Relaxed structures from a DFT study of these cases:
- an O vacancy near the interface of amorphous HfO2 on amorphous InGa3Zn2O8
- an O vacancy with added Cl near the interface of amorphous HfO2 on amorphous InGa3Zn2O8

They can include metastable forms and reference structures, such as a clean host or a free molecule. Learned potentials proposed many of the starting structures, and made any amorphous part.

A periodic cell (ClGa30Hf40In10O159Zn20, charge +1), relaxed in HSE06:
260
Lattice="11 0 0 0 11 0 0 0 25.96" pbc="T T T"
O 6.302 8.432 0.015
Ga 0.897 4.857 0.189
O 0.68 1.354 0.387
Ga 1.838 9.372 0.563
O 4.323 0.003 0.666
O 4.541 5.765 0.742
O 0.541 8.089 0.848
O 10.312 5.846 0.935
O 3.471 8.478 0.918
Zn 4.805 1.903 1.001
In 9.79 2.457 1.107
O 7.756 9.981 1.302
Zn 7.334 0.863 1.711
O 1.865 5.529 1.667
O 7.216 5.873 1.713
Zn 7.115 7.986 1.779
In 9.826 9.824 1.828
O 1.074 10.388 1.939
Ga 1.442 1.311 2.138
O 6.255 2.628 2.149
Zn 5.749 4.591 2.095
Ga 4.535 9.788 2.099
O 3.19 2.047 2.187
Ga 0.545 6.785 2.268
O 9.059 7.795 2.34
O 0.631 3.051 2.384
O 9.384 0.873 2.467
O 8.925 3.739 2.537
Ga 8.925 5.622 2.54
In 3.497 6.786 2.462
Zn 2.666 3.865 2.704
O 5.253 8.094 2.861
O 5.809 0.059 2.989
O 1.746 7.865 3.159
O 4.269 4.935 3.378
O 10.622 5.802 3.54
O 3.369 10.184 3.469
Zn 7.597 2.872 3.625
Zn 4.089 1.023 3.699
Ga 1.535 9.675 3.717
Ga 0.208 4.085 3.887
O 10.336 9.656 3.97
O 1.193 0.768 4.062
O 8.217 6.064 4.302
In 10.11 0.805 4.497
In 9.084 7.972 4.476
Ga 6.774 10.658 4.479
O 1.938 4.312 4.561
Ga 5.487 7.885 4.71
O 7.129 8.894 4.68
O 8.045 0.984 4.924
O 3.509 6.936 4.877
O 10.275 2.966 5.004
O 6.645 3.571 5.097
Ga 3.502 5.091 5.161
O 3.716 1.95 5.282
Ga 7.247 5.202 5.551
O 1.666 9.375 5.587
O 5.904 6.426 5.703
O 5.915 0.243 5.997
In 1.937 1.202 5.993
Ga 2.814 8.088 6.102
Zn 5.095 2.912 6.152
O 9.795 7.909 6.411
O 4.627 8.713 6.352
O 10.813 0.333 6.557
Zn 0.042 9.345 6.668
Ga 7.48 1.155 6.75
Ga 10.48 3.405 6.77
O 4.103 4.539 6.838
Ga 4.793 10.392 7.136
O 10.571 5.161 7.192
O 1.086 2.627 7.255
O 7.945 5.215 7.287
O 3.084 0.033 7.412
Zn 5.717 7.226 7.411
O 9.101 2.338 7.52
O 6.333 2.352 7.578
Ga 9.126 6.655 7.575
O 2.119 7.473 7.687
O 8.306 10.8 7.781
Zn 0.968 5.945 8.128
O 7.449 7.699 8.13
Ga 9.91 0.68 8.188
O 0.468 9.801 8.642
In 7.725 3.615 8.671
O 5.787 10.44 8.678
Ga 4.25 4.673 8.755
Ga 7.476 9.42 8.82
Zn 1.919 2.585 8.896
O 4.616 6.643 8.901
Ga 2.24 10.337 8.897
O 10.281 6.901 9.117
Zn 5.452 1.55 9.186
O 3.838 2.894 9.187
Ga 2.895 7.423 9.428
O 2.429 5.51 9.504
O 3.503 9.196 9.612
O 6.039 4.567 9.696
Ga 10.77 8.66 9.948
O 1.963 0.771 9.966
O 9.922 1.049 10.024
O 8.988 9.22 10
O 7.219 2.024 10.05
O 9.149 4.099 10.167
In 6.258 6.592 10.296
Ga 9.626 5.835 10.53
O 6.418 8.79 10.482
O 1.28 3.198 10.604
O 1.385 7.846 10.616
Ga 4.904 9.947 10.694
O 4.819 0.795 10.859
Ga 8.318 0.925 11.049
O 8.178 6.765 11.035
Zn 0.54 0.344 11.161
Ga 1.878 4.915 11.234
In 3.219 2.03 11.283
Zn 6.714 3.202 11.538
In 10.436 3.117 11.573
O 0.068 5.386 11.57
Ga 8.016 8.655 11.573
O 3.437 4.061 11.793
O 0.014 9.563 11.843
O 5.031 6.656 11.973
O 8.045 10.476 12.118
Ga 1.063 8.07 12.513
O 4.558 9.54 12.453
O 10.628 1.29 12.612
O 7.769 1.894 12.586
Ga 4.597 5.081 12.711
O 2.416 0.96 12.878
O 2.09 6.332 12.858
O 5.974 3.943 13.08
Zn 9.812 10.491 13.146
Zn 5.666 8.142 13.194
O 0.864 3.615 13.253
Cl 8.901 4.489 13.294
O 7.579 8.114 13.273
O 10.548 7.349 13.405
Zn 3.268 10.311 13.574
Hf 0.305 5.489 13.796
O 2.014 8.664 14.062
Hf 7.112 0.881 14.195
Hf 1.123 1.836 14.194
Zn 8.875 7.373 14.473
O 4.25 5.236 14.558
Hf 3.132 6.988 14.748
O 8.683 10.713 14.726
O 5.343 1.883 14.925
O 4.919 7.894 14.978
O 0.389 0.04 15.168
Hf 5.644 3.901 15.183
O 10.443 2.442 15.257
O 1.636 5.692 15.32
O 6.013 10.452 15.291
O 7.955 2.127 15.502
O 10.107 5.659 15.55
O 3.059 10.627 15.49
O 2.33 2.562 15.587
O 7.235 4.958 15.739
Hf 9.095 3.906 15.945
Hf 9.655 0.811 16.083
O 8.011 7.81 16.151
Hf 1.401 9.535 16.202
Hf 4.621 0.549 16.359
Hf 6.192 8.717 16.417
O 2.617 7.732 16.596
O 10.919 7.995 16.695
Hf 0.65 6.109 17.042
O 0.067 3.95 17.148
O 5.3 3.961 17.163
Hf 1.945 3.056 17.409
O 10.164 10.324 17.461
O 5.487 7.179 17.619
O 4.807 9.758 17.625
O 6.054 1.157 17.7
O 8.495 4.253 17.79
Hf 6.836 5.573 17.838
Hf 9.128 8.446 17.784
O 3.556 1.787 17.907
O 9.493 1.811 17.887
O 7.457 9.635 17.93
O 2.139 10.045 17.926
O 2.244 4.979 17.998
Hf 3.632 8.101 18.421
O 1.05 1.634 18.549
O 8.24 6.802 18.708
Hf 5.338 2.777 18.86
O 10.775 5.737 18.917
Hf 10.106 3.598 18.971
O 1.678 7.566 19.069
Hf 10.234 0.409 19.195
Hf 6.589 10.997 19.316
Hf 2.754 0.415 19.378
O 6.185 4.68 19.5
O 10.135 8.404 19.576
O 3.851 6.447 19.68
O 7.011 2.071 19.861
Hf 1.808 5.67 19.942
O 4.721 0.924 20.013
O 3.444 9.441 20.056
O 8.511 10.792 20.116
O 0.872 3.833 20.224
O 0.862 10.739 20.232
O 8.946 4.489 20.345
O 9.994 2.034 20.447
O 4.228 3.43 20.452
Hf 9.472 6.481 20.473
Hf 0.923 8.746 20.593
O 6.244 9.783 20.959
O 2.437 1.57 21.12
Hf 4.748 5.335 21.203
Hf 7.583 3.324 21.326
O 0.416 6.752 21.308
O 8.103 7.694 21.348
Hf 0.644 2.268 21.537
O 2.683 5.59 21.762
Hf 8.193 9.635 21.833
Hf 4.452 9.059 21.875
Hf 4.254 2.017 22.041
O 6.635 4.948 22.032
O 5.325 7.197 22.014
O 10.341 9.439 21.98
O 2.344 8.425 22.108
O 6.249 2.173 22.537
O 9.135 5.734 22.525
O 4.29 10.972 22.541
O 8.721 2.82 22.919
O 4.26 3.986 22.919
Hf 7.26 6.715 22.985
O 0.524 3.475 23.104
Hf 1.685 6.772 23.103
O 0.492 0.942 23.234
O 7.201 8.759 23.472
O 8.752 10.752 23.508
Hf 9.715 4.352 23.844
Hf 10.746 10.158 23.788
O 3.211 1.716 24.024
O 0.415 8.215 24.001
O 4.296 8.93 24.021
Hf 7.136 2.238 24.434
O 3.141 6.372 24.423
O 0.338 5.792 24.501
O 5.822 5.992 24.487
Hf 3.973 10.864 24.572
O 6.128 0.333 24.708
Hf 1.317 2.192 24.679
Hf 4.181 4.508 24.804
O 8.468 6.728 24.774
O 8.072 3.988 25.018
O 1.953 10.312 24.964
Hf 7.549 9.968 25.145
O 5.459 3.031 25.419
Hf 10.236 7.363 25.404
Hf 4.665 7.478 25.384
O 10.713 3.499 25.518
O 2.364 3.838 25.47
O 9.671 9.438 25.517
Zn 7.269 5.53 25.811
O 8.258 1.345 25.896

A periodic cell (ClGa30Hf40In10O159Zn20, charge +1), relaxed in HSE06:
260
Lattice="11 0 0 0 11 0 0 0 25.96" pbc="T T T"
O 6.303 8.428 0.016
Ga 0.898 4.854 0.189
O 0.683 1.354 0.384
Ga 1.838 9.373 0.561
O 4.32 0.002 0.665
O 4.54 5.762 0.744
O 0.54 8.091 0.845
O 10.313 5.845 0.933
O 3.471 8.477 0.917
Zn 4.806 1.901 1.001
In 9.791 2.458 1.104
O 7.757 9.981 1.298
Zn 7.336 0.863 1.706
O 1.865 5.53 1.666
O 7.217 5.873 1.712
Zn 7.116 7.986 1.78
In 9.828 9.824 1.823
O 1.077 10.39 1.937
Ga 1.444 1.312 2.136
O 6.256 2.63 2.146
Zn 5.747 4.593 2.096
Ga 4.534 9.788 2.097
O 3.192 2.049 2.186
Ga 0.544 6.786 2.265
O 9.06 7.796 2.337
O 0.633 3.054 2.378
O 9.386 0.874 2.462
O 8.929 3.74 2.538
Ga 8.925 5.624 2.539
In 3.495 6.788 2.463
Zn 2.668 3.866 2.705
O 5.253 8.095 2.862
O 5.808 0.06 2.983
O 1.744 7.867 3.157
O 4.268 4.939 3.381
O 10.622 5.804 3.539
O 3.37 10.183 3.47
Zn 7.597 2.871 3.622
Zn 4.086 1.022 3.699
Ga 1.534 9.677 3.717
Ga 0.207 4.088 3.88
O 10.338 9.66 3.966
O 1.194 0.771 4.06
O 8.216 6.071 4.3
In 10.109 0.807 4.492
In 9.088 7.976 4.474
Ga 6.773 10.66 4.473
O 1.936 4.315 4.561
Ga 5.487 7.89 4.712
O 7.13 8.897 4.678
O 8.04 0.992 4.914
O 3.504 6.942 4.878
O 10.284 2.967 5.002
O 6.641 3.579 5.089
Ga 3.497 5.099 5.162
O 3.709 1.955 5.278
Ga 7.243 5.209 5.546
O 1.669 9.381 5.588
O 5.896 6.428 5.702
O 5.908 0.245 5.988
In 1.933 1.207 5.995
Zn 5.086 2.924 6.14
Ga 2.814 8.093 6.106
O 9.809 7.909 6.404
O 4.627 8.715 6.357
O 10.812 0.336 6.551
Ga 7.467 1.166 6.739
Zn 0.046 9.349 6.671
Ga 10.486 3.411 6.766
O 4.095 4.547 6.842
Ga 4.79 10.398 7.135
O 10.566 5.163 7.2
O 1.082 2.623 7.27
O 7.938 5.23 7.284
O 3.083 0.043 7.417
Zn 5.718 7.223 7.417
O 9.096 2.35 7.504
O 6.319 2.364 7.562
Ga 9.118 6.673 7.575
O 2.122 7.474 7.691
O 8.299 10.812 7.763
Zn 0.962 5.954 8.13
O 7.456 7.722 8.095
Ga 9.902 0.693 8.17
In 7.722 3.623 8.648
O 0.474 9.803 8.642
O 5.785 10.455 8.675
Ga 4.238 4.676 8.759
Ga 7.471 9.431 8.8
Zn 1.909 2.585 8.917
O 4.618 6.637 8.91
Ga 2.242 10.344 8.903
O 10.281 6.91 9.117
Zn 5.434 1.562 9.182
O 3.83 2.903 9.196
Ga 2.891 7.43 9.433
O 2.427 5.518 9.512
O 3.507 9.199 9.61
O 6.045 4.56 9.72
O 1.963 0.771 9.983
O 9.919 1.058 10.004
O 7.21 2.025 10.004
Ga 10.767 8.671 9.95
O 8.983 9.228 9.975
O 9.124 4.106 10.175
In 6.234 6.587 10.329
Ga 9.623 5.843 10.528
O 6.404 8.782 10.467
O 1.277 3.201 10.627
O 1.384 7.867 10.627
Ga 4.903 9.953 10.696
O 4.814 0.801 10.866
Ga 8.302 0.934 11.004
O 8.172 6.777 11.015
Zn 0.519 0.343 11.151
Ga 1.887 4.926 11.243
In 3.211 2.027 11.312
Zn 6.734 3.262 11.477
Ga 8.011 8.664 11.546
In 10.416 3.134 11.575
O 0.069 5.391 11.562
O 3.433 4.055 11.819
O 10.981 9.575 11.852
O 5.032 6.637 12.014
O 8.019 10.486 12.072
O 7.779 1.921 12.528
Ga 1.06 8.097 12.522
O 4.554 9.548 12.455
O 10.604 1.296 12.596
Ga 4.606 5.05 12.756
O 2.384 0.963 12.907
O 2.097 6.322 12.853
O 5.989 3.907 13.072
Zn 9.723 10.55 13.124
Zn 5.673 8.156 13.198
O 0.808 3.617 13.278
Cl 8.88 4.584 13.275
O 7.589 8.143 13.254
O 10.552 7.364 13.402
Zn 3.261 10.312 13.585
Hf 0.316 5.515 13.79
O 2.03 8.648 14.066
Hf 7 1.03 14.157
Hf 1.059 1.835 14.185
Zn 8.863 7.355 14.446
O 4.319 5.235 14.594
Hf 3.175 6.962 14.75
O 8.6 10.932 14.726
O 5.186 1.882 14.895
O 4.937 7.93 14.988
O 0.387 0.013 15.18
O 10.289 2.395 15.228
Hf 5.797 3.869 15.199
O 7.616 2.534 15.32
O 1.653 5.692 15.314
O 6.025 10.508 15.299
O 10.123 5.677 15.548
O 3.065 10.596 15.505
O 2.224 2.526 15.611
O 7.255 5.14 15.784
Hf 9.06 3.962 15.923
Hf 9.716 0.732 16.128
O 8.057 7.912 16.109
Hf 1.43 9.499 16.22
Hf 4.601 0.561 16.364
Hf 6.219 8.761 16.407
O 2.654 7.722 16.598
O 10.948 7.971 16.705
Hf 0.658 6.084 17.037
O 0.048 3.92 17.132
O 5.363 3.968 17.167
Hf 1.926 3.036 17.434
O 10.259 10.282 17.486
O 5.516 7.215 17.628
O 6.064 1.178 17.684
O 4.856 9.78 17.666
O 8.474 4.221 17.787
Hf 6.819 5.586 17.849
Hf 9.153 8.429 17.781
O 9.449 1.749 17.882
O 3.554 1.794 17.912
O 7.511 9.664 17.921
O 2.186 10.018 17.935
O 2.243 4.968 17.991
Hf 3.656 8.104 18.426
O 1.03 1.601 18.542
O 8.26 6.798 18.688
Hf 5.348 2.781 18.86
O 10.776 5.722 18.909
Hf 10.084 3.577 18.953
O 1.694 7.558 19.075
Hf 10.227 0.378 19.227
Hf 6.58 10.99 19.296
Hf 2.762 0.403 19.385
O 6.188 4.671 19.528
O 10.146 8.398 19.585
O 3.863 6.434 19.669
O 7.011 2.062 19.861
Hf 1.815 5.659 19.934
O 4.722 0.917 20.006
O 3.447 9.434 20.071
O 8.5 10.787 20.128
O 0.877 3.815 20.193
O 0.873 10.724 20.238
O 8.951 4.481 20.341
O 9.997 2.023 20.44
O 4.222 3.423 20.451
Hf 9.482 6.474 20.472
Hf 0.939 8.732 20.596
O 6.241 9.772 20.947
O 2.437 1.564 21.12
Hf 4.752 5.326 21.203
Hf 7.577 3.323 21.322
O 0.421 6.738 21.305
O 8.102 7.682 21.341
Hf 0.648 2.271 21.531
O 2.684 5.582 21.755
Hf 8.186 9.625 21.83
Hf 4.461 9.053 21.881
Hf 4.255 2.014 22.04
O 6.636 4.941 22.047
O 5.327 7.188 22.014
O 10.338 9.435 21.977
O 2.35 8.413 22.116
O 6.25 2.169 22.535
O 9.14 5.732 22.521
O 4.296 10.97 22.541
O 8.722 2.819 22.914
O 4.261 3.98 22.919
Hf 7.26 6.708 22.983
O 0.528 3.479 23.095
Hf 1.687 6.761 23.103
O 0.487 0.942 23.23
O 7.19 8.754 23.467
O 8.747 10.745 23.504
Hf 9.716 4.348 23.839
Hf 10.743 10.155 23.781
O 3.21 1.713 24.021
O 0.415 8.211 23.995
O 4.298 8.928 24.025
Hf 7.138 2.236 24.431
O 3.144 6.367 24.422
O 0.339 5.789 24.501
O 5.822 5.989 24.489
Hf 3.973 10.862 24.572
O 6.13 0.331 24.71
Hf 1.317 2.189 24.675
Hf 4.183 4.504 24.804
O 8.47 6.727 24.77
O 8.073 3.987 25.014
O 1.953 10.311 24.96
Hf 7.548 9.962 25.141
O 5.461 3.027 25.417
Hf 10.238 7.361 25.4
Hf 4.665 7.474 25.386
O 10.714 3.496 25.513
O 2.364 3.835 25.468
O 9.67 9.436 25.512
Zn 7.273 5.529 25.81
O 8.261 1.347 25.894
